Relaxed point defects in Ni4GeSi3 (P21/m)

Each is one defect in a periodic cell, named by the atoms that it adds and removes. Nearby atoms may have rearranged, and its site needn't be the most stable one. Unless it was free, the lattice is the bulk crystal's, which may come from another functional.

One Ni vacancy (Ge12Ni47Si36), relaxed in r2SCAN:
95
Lattice="10.3503 0 0.0119 -0.0261 0 11.2754 -5.1751 -10.0745 -0.0059" pbc="T T T"
Si -3.525 -7.559 0.458
Si 1.663 -7.563 0.46
Si 1.663 -4.205 0.46
Si 6.838 -4.19 0.466
Si 1.65 -0.837 0.464
Si 6.838 -0.832 0.466
Ni 0.024 -9.235 1.049
Ni 0.028 -5.889 1.045
Ni 5.202 -5.855 1.04
Ni 0.027 -2.541 1.034
Ni 5.207 -9.235 1.053
Ni 5.203 -2.507 1.051
Ni -2.532 -9.235 1.722
Ni 2.655 -9.235 1.725
Ni -2.524 -5.88 1.709
Ni 2.651 -5.884 1.707
Ni 2.651 -2.515 1.715
Ni 7.826 -2.512 1.713
Si -0.955 -7.56 2.337
Si 4.232 -7.545 2.322
Si -0.954 -4.206 2.325
Si 4.221 -4.19 2.331
Si 9.407 -0.85 2.328
Si 4.22 -0.835 2.343
Ge -4.245 -9.235 3.302
Ge 0.948 -9.235 3.305
Ge 0.952 -5.886 3.297
Ge 6.116 -5.862 3.287
Ge 0.941 -2.533 3.281
Ge 6.128 -2.51 3.303
Ni -2.592 -7.559 3.916
Ni 2.613 -7.58 3.921
Ni 2.598 -4.198 3.92
Ni 7.773 -4.197 3.926
Ni 2.583 -0.836 3.922
Ni 7.788 -0.816 3.927
Ni -0.085 -7.557 4.609
Ni 5.103 -7.543 4.592
Ni -0.08 -4.201 4.609
Ni 5.096 -4.195 4.615
Ni -0.072 -0.852 4.586
Ni 5.09 -0.839 4.615
Si -1.68 -9.235 5.205
Si -1.675 -5.882 5.207
Si 3.514 -5.889 5.2
Si 3.5 -2.513 5.213
Si 8.69 -2.507 5.206
Si 3.611 -9.235 5.276
Si -3.562 -7.575 6.113
Si 1.64 -7.556 6.08
Si 1.621 -4.191 6.096
Si 6.796 -4.204 6.102
Si 1.613 -0.82 6.119
Si 6.815 -0.84 6.086
Ni 0.041 -9.235 6.68
Ni 0.054 -5.88 6.674
Ni 5.216 -5.947 6.698
Ni 5.229 -2.515 6.68
Ni 0.041 -2.449 6.692
Ni -2.615 -9.235 7.363
Ni 2.526 -9.235 7.36
Ni -2.625 -5.86 7.375
Ni 2.562 -5.876 7.371
Ni 2.55 -2.535 7.381
Ni 7.737 -2.519 7.377
Ge 4.238 -7.688 7.935
Ge 9.413 -0.707 7.941
Ge -0.966 -7.549 7.988
Ge -0.953 -4.178 7.974
Ge 4.222 -4.218 7.98
Ge 4.209 -0.847 7.994
Si -4.242 -9.235 8.916
Si 0.931 -5.887 8.939
Si 6.106 -2.508 8.945
Si 0.916 -9.235 8.963
Si 6.094 -5.87 8.971
Si 0.919 -2.525 8.965
Ni 2.516 -7.563 9.545
Ni -2.678 -7.551 9.553
Ni 2.506 -4.202 9.556
Ni 7.681 -4.194 9.562
Ni 2.497 -0.844 9.559
Ni 7.691 -0.832 9.551
Ni -0.054 -7.551 10.237
Ni 5.126 -7.56 10.237
Ni -0.05 -4.221 10.231
Ni 5.126 -4.174 10.237
Ni -0.049 -0.836 10.231
Ni 5.121 -0.844 10.243
Si -1.685 -9.235 10.808
Si 3.494 -9.235 10.823
Si -1.685 -5.876 10.808
Si 3.508 -5.885 10.79
Si 3.49 -2.52 10.814
Si 8.683 -2.511 10.796
